Relaxed structures from a DFT study of the aqueous cleavage of the Sc-O bond of Sc(OH)F(H2O)-OSc(OH)2(H2O) (a cluster model of Sc2O3) by HF; 3 further explicit waters

They can include metastable forms and fragments. Learned potentials proposed many of the starting structures.

The reactants' complex (2 F, 14 H, 9 O and 2 Sc atoms, singlet), relaxed in B3LYP-D4 in a continuum of water:
27
pbc="F F F"
O -1.059 4.174 -2.183
Sc -0.626 2.315 -1.81
O 0.759 1.53 -3.019
O -2.091 0.98 -1.689
O 0.249 1.977 0.022
Sc 0.973 0.129 0.636
O -0.869 -0.805 -0.142
O 1.865 -0.08 -1.331
F 2.516 0.791 1.569
F -2.011 -1.565 2.061
O 1.588 -1.957 0.939
O -0.261 -3.472 2.047
O -0.165 0.078 2.494
H -1.898 4.647 -2.258
H 1.352 2.055 -3.576
H -0.947 -0.57 2.46
H -2.577 0.632 -2.45
H -1.424 -0.213 -0.732
H 1.96 -0.971 -1.703
H 1.505 0.523 -2.074
H 0.309 -0.079 3.325
H 0.917 -2.588 1.349
H 2.435 -2.126 1.378
H -0.567 -4.195 1.479
H 0.533 2.742 0.545
H -1.012 -2.812 2.071
H -1.454 -1.141 0.591

The products' complex (2 F, 14 H, 9 O and 2 Sc atoms, singlet), relaxed in B3LYP-D4 in a continuum of water:
27
pbc="F F F"
O -2.408 -1.093 -0.901
Sc -2.304 0.709 -0.022
O -4.061 1.474 0.326
O -1.223 0.388 1.668
O -1.116 1.772 -1.221
Sc 1.694 -1.232 -0.868
O 3.437 -0.651 0.399
O 1.281 0.895 -0.618
F 2.285 -3.058 -0.6
F 2.577 -0.91 -2.558
O -0.136 -1.631 -1.918
O 1.107 1.697 1.958
O 0.479 -1.479 0.961
H -3.167 -1.426 -1.4
H -4.414 2.372 0.274
H -0.195 -0.795 1.275
H -1.67 0.197 2.506
H 3.413 0.181 0.901
H 1.348 1.242 0.31
H 0.389 1.243 -0.939
H 0.106 -2.352 1.157
H -0.177 -1.46 -2.871
H -1.076 -1.447 -1.533
H 0.964 2.65 2.059
H -1.144 2.737 -1.295
H 0.197 1.291 1.95
H 3.812 -1.315 1.001

An intermediate (2 F, 14 H, 9 O and 2 Sc atoms, singlet), relaxed in B3LYP-D4 in a continuum of water:
27
pbc="F F F"
O -3.311 0.265 1.894
Sc -1.707 0.41 0.814
O -2.034 1.028 -1.079
O -0.118 1.333 1.619
O -0.788 -1.36 0.461
Sc 0.798 -1.612 -0.949
O 1.321 0.542 -0.545
O 2.103 -1.981 0.772
F 2.214 -1.588 -2.284
F 0.344 -3.483 -1.184
O -0.67 -0.832 -2.398
O 0.069 2.319 -2.194
O 1.498 -0.443 2.835
H -3.487 0.418 2.831
H -2.92 1.25 -1.401
H 2.258 0.017 3.223
H -0.087 2.257 1.903
H 0.97 0.908 0.308
H 1.927 -1.399 1.574
H 3.061 -1.962 0.622
H 0.918 0.275 2.456
H -1.269 -0.127 -2
H -0.321 -0.46 -3.222
H 0.16 3.229 -1.874
H -1.142 -2.175 0.845
H -0.781 1.983 -1.803
H 0.994 1.187 -1.223

An intermediate (2 F, 14 H, 9 O and 2 Sc atoms, singlet), relaxed in B3LYP-D4 in a continuum of water:
27
pbc="F F F"
O 2.872 -1.532 0.092
Sc 1.135 -1.429 1.001
O -0.443 -1.986 -0.163
O 1.176 -2.906 2.276
O 0.828 0.577 -0.298
Sc -1.052 2.025 -0.028
O 0.112 3.51 -0.624
O 0.95 0.086 2.538
F -2.77 2.899 0.125
F -0.49 2.095 1.878
O -1.481 1.451 -2.157
O -0.003 -0.762 -2.46
O -2.047 0.038 0.343
H 3.512 -2.23 0.29
H -0.833 -2.866 -0.057
H -1.51 -0.792 0.146
H 1.904 -3.299 2.775
H 0.133 3.845 -1.531
H 0.81 -0.175 3.46
H 0.395 0.899 2.362
H -2.412 -0.087 1.233
H -1.025 0.618 -2.443
H -2.419 1.329 -2.369
H -0.214 -1.416 -1.733
H 1.628 1.127 -0.271
H 0.779 0.213 -1.221
H 0.466 -1.236 -3.162
